Relaxed structures: P-6m2 WC(10-11) on P-3m1 Ge2Sb2Te5(0001)

6 cells of WC(10-11) on 4 of Ge2Sb2Te5(0001), with [10-1-2] along [1-100]; the film is strained by −2.6% and −3.0% in the plane and +1.6% along its normal. The learned potential PET-MAD placed the film on the substrate, for up to three pairs of terminations. DFT then relaxed up to 6 Å on each side of the interface, with the rest of the substrate held and the rest of the film rigid, and the same atoms of each slab alone.

The interface (42 C, 16 Ge, 16 Sb, 40 Te and 42 W atoms), relaxed in r2SCAN+rVV10:
156
Lattice="0 7.3495 0 -8.4865 0 0 0 0 60.48" pbc="T T F"
Te -6.362 1.227 7.282
Te -2.118 1.227 7.282
Te -8.483 4.902 7.282
Te -4.24 4.902 7.282
Sb -8.481 0.004 8.988
Sb -4.238 0.004 8.988
Sb -6.359 3.679 8.988
Sb -2.116 3.679 8.988
Te -8.485 2.452 11.004
Te -4.241 2.452 11.004
Te -6.363 6.127 11.004
Te -2.12 6.127 11.004
Ge -6.365 1.225 12.663
Ge -2.122 1.225 12.663
Ge -4.243 4.9 12.663
Ge 0 4.9 12.663
Te -4.243 0 14.382
Te 0 0 14.382
Te -6.365 3.675 14.382
Te -2.122 3.675 14.382
Ge -4.243 2.45 16.101
Ge 0 2.45 16.101
Ge -6.365 6.125 16.101
Ge -2.122 6.125 16.101
Te -6.365 1.225 17.76
Te -2.122 1.225 17.76
Te -4.243 4.9 17.76
Te 0 4.9 17.76
Sb -4.243 0 19.79
Sb 0 0 19.79
Sb -6.365 3.675 19.79
Sb -2.122 3.675 19.79
Te -4.243 2.45 21.492
Te 0 2.45 21.492
Te -6.365 6.125 21.492
Te -2.122 6.125 21.492
Te -6.365 1.225 24.603
Te -2.122 1.225 24.603
Te -4.243 4.9 24.603
Te 0 4.9 24.603
Sb -4.243 0 26.305
Sb 0 0 26.305
Sb -6.365 3.675 26.305
Sb -2.122 3.675 26.305
Te -4.243 2.45 28.334
Te 0 2.45 28.334
Te -6.365 6.125 28.334
Te -2.122 6.125 28.334
Ge -6.365 1.225 29.994
Ge -2.122 1.225 29.994
Ge -4.243 4.9 29.994
Ge 0 4.9 29.994
Te -4.243 0 31.713
Te 0 0 31.713
Te -6.365 3.675 31.713
Te -2.122 3.675 31.713
Ge -4.243 2.45 33.431
Ge 0 2.45 33.431
Ge -6.365 6.125 33.431
Ge -2.122 6.125 33.431
Te -6.382 1.246 35.049
Te -8.47 4.921 35.049
Te -2.136 1.157 35.188
Te -4.229 4.832 35.188
Sb -8.472 0.133 37.071
Sb -4.294 0.071 37.092
Sb -2.07 3.746 37.091
Sb -6.38 3.807 37.072
Te -4.206 2.481 38.806
Te -2.158 6.155 38.806
Te -8.329 2.405 39.06
Te -6.522 6.08 39.059
W -6.709 2.066 41.5
W -3.892 2.054 41.505
W -1.092 2.054 41.516
W -8.143 5.741 41.5
W -5.274 5.729 41.516
W -2.474 5.729 41.504
C -8.141 0.481 41.809
C -5.296 0.485 41.808
C -2.481 0.479 41.816
C -6.711 4.156 41.809
C -3.885 4.154 41.816
C -1.07 4.16 41.808
W -6.718 0 43.371
W -3.89 0 43.385
W -8.134 3.675 43.371
W -5.303 3.673 43.383
W -2.475 3.675 43.385
W -1.062 7.348 43.383
C -6.723 2.096 43.669
C -3.889 2.096 43.701
C -1.059 2.096 43.689
C -8.129 5.771 43.669
C -5.307 5.771 43.689
C -2.477 5.771 43.701
W -8.133 1.611 45.29
W -5.304 1.611 45.294
W -2.477 1.612 45.298
W -6.719 5.286 45.29
W -3.889 5.287 45.298
W -1.062 5.286 45.294
C -6.719 0.041 45.593
C -3.891 0.042 45.604
C -1.06 0.041 45.599
C -8.133 3.716 45.593
C -5.306 3.716 45.599
C -2.474 3.717 45.604
W -6.719 3.225 47.196
W -3.89 3.225 47.196
W -1.061 3.225 47.196
W -8.133 6.9 47.196
W -5.304 6.9 47.196
W -2.476 6.9 47.196
C -8.133 1.654 47.514
C -5.305 1.654 47.514
C -2.476 1.654 47.514
C -6.719 5.329 47.514
C -3.89 5.329 47.514
C -1.061 5.329 47.514
W -6.719 1.159 49.116
W -3.89 1.159 49.116
W -1.061 1.159 49.116
W -8.133 4.833 49.116
W -5.304 4.833 49.116
W -2.476 4.833 49.116
C -6.72 3.264 49.429
C -3.891 3.264 49.429
C -1.063 3.264 49.429
C -8.135 6.938 49.429
C -5.306 6.938 49.429
C -2.477 6.938 49.429
W -8.134 2.77 51.047
W -5.305 2.77 51.047
W -2.476 2.77 51.047
W -6.72 6.445 51.047
W -3.891 6.445 51.047
W -1.062 6.445 51.047
C -6.72 1.194 51.348
C -3.891 1.194 51.348
C -1.062 1.194 51.348
C -8.134 4.869 51.348
C -5.306 4.869 51.348
C -2.477 4.869 51.348
W -8.132 0.687 52.935
W -5.303 0.687 52.935
W -2.474 0.687 52.935
W -6.717 4.362 52.935
W -3.888 4.362 52.935
W -1.059 4.362 52.935
C -8.136 2.826 53.232
C -5.307 2.826 53.232
C -2.478 2.826 53.232
C -6.722 6.501 53.232
C -3.893 6.501 53.232
C -1.064 6.501 53.232

The strained slab of P-6m2 WC(10-11) alone (42 C and 42 W atoms), relaxed in r2SCAN+rVV10:
84
Lattice="0 7.3495 0 -8.4865 0 0 0 0 25.6" pbc="T T F"
W -6.72 2.022 6.956
W -3.891 2.022 6.956
W -1.062 2.022 6.956
W -8.134 5.696 6.956
W -5.306 5.696 6.956
W -2.477 5.696 6.956
C -8.134 0.441 7.212
C -5.306 0.441 7.212
C -2.477 0.441 7.212
C -6.72 4.116 7.212
C -3.891 4.116 7.212
C -1.062 4.116 7.212
W -8.134 3.641 8.813
W -5.306 3.641 8.813
W -2.477 3.641 8.813
W -6.72 7.316 8.813
W -3.891 7.316 8.813
W -1.062 7.316 8.813
C -6.72 2.066 9.087
C -3.891 2.066 9.087
C -1.062 2.066 9.087
C -8.134 5.741 9.086
C -5.306 5.741 9.087
C -2.477 5.741 9.086
W -8.134 1.577 10.71
W -5.306 1.577 10.71
W -2.477 1.577 10.71
W -6.72 5.252 10.71
W -3.891 5.252 10.71
W -1.062 5.252 10.71
C -6.72 0.009 11.017
C -3.891 0.009 11.017
C -1.062 0.009 11.017
C -8.134 3.683 11.017
C -5.306 3.683 11.017
C -2.477 3.683 11.017
W -6.72 3.193 12.614
W -3.891 3.193 12.614
W -1.062 3.193 12.614
W -8.134 6.868 12.614
W -5.306 6.868 12.614
W -2.477 6.868 12.614
C -8.135 1.622 12.932
C -5.306 1.622 12.932
C -2.477 1.622 12.932
C -6.72 5.297 12.932
C -3.891 5.297 12.932
C -1.062 5.297 12.932
W -6.72 1.127 14.534
W -3.891 1.127 14.534
W -1.062 1.127 14.534
W -8.134 4.801 14.534
W -5.306 4.801 14.534
W -2.477 4.801 14.534
C -6.721 3.232 14.847
C -3.893 3.232 14.847
C -1.064 3.232 14.847
C -8.136 6.907 14.847
C -5.307 6.907 14.847
C -2.478 6.907 14.847
W -8.135 2.738 16.464
W -5.306 2.738 16.464
W -2.478 2.738 16.464
W -6.721 6.413 16.464
W -3.892 6.413 16.464
W -1.063 6.413 16.464
C -6.721 1.162 16.766
C -3.892 1.162 16.766
C -1.063 1.162 16.766
C -8.136 4.837 16.766
C -5.307 4.837 16.766
C -2.478 4.837 16.766
W -8.133 0.655 18.353
W -5.304 0.655 18.353
W -2.475 0.655 18.353
W -6.718 4.33 18.353
W -3.889 4.33 18.353
W -1.06 4.33 18.353
C -8.137 2.794 18.649
C -5.308 2.794 18.649
C -2.479 2.794 18.649
C -6.723 6.469 18.649
C -3.894 6.469 18.649
C -1.065 6.469 18.649
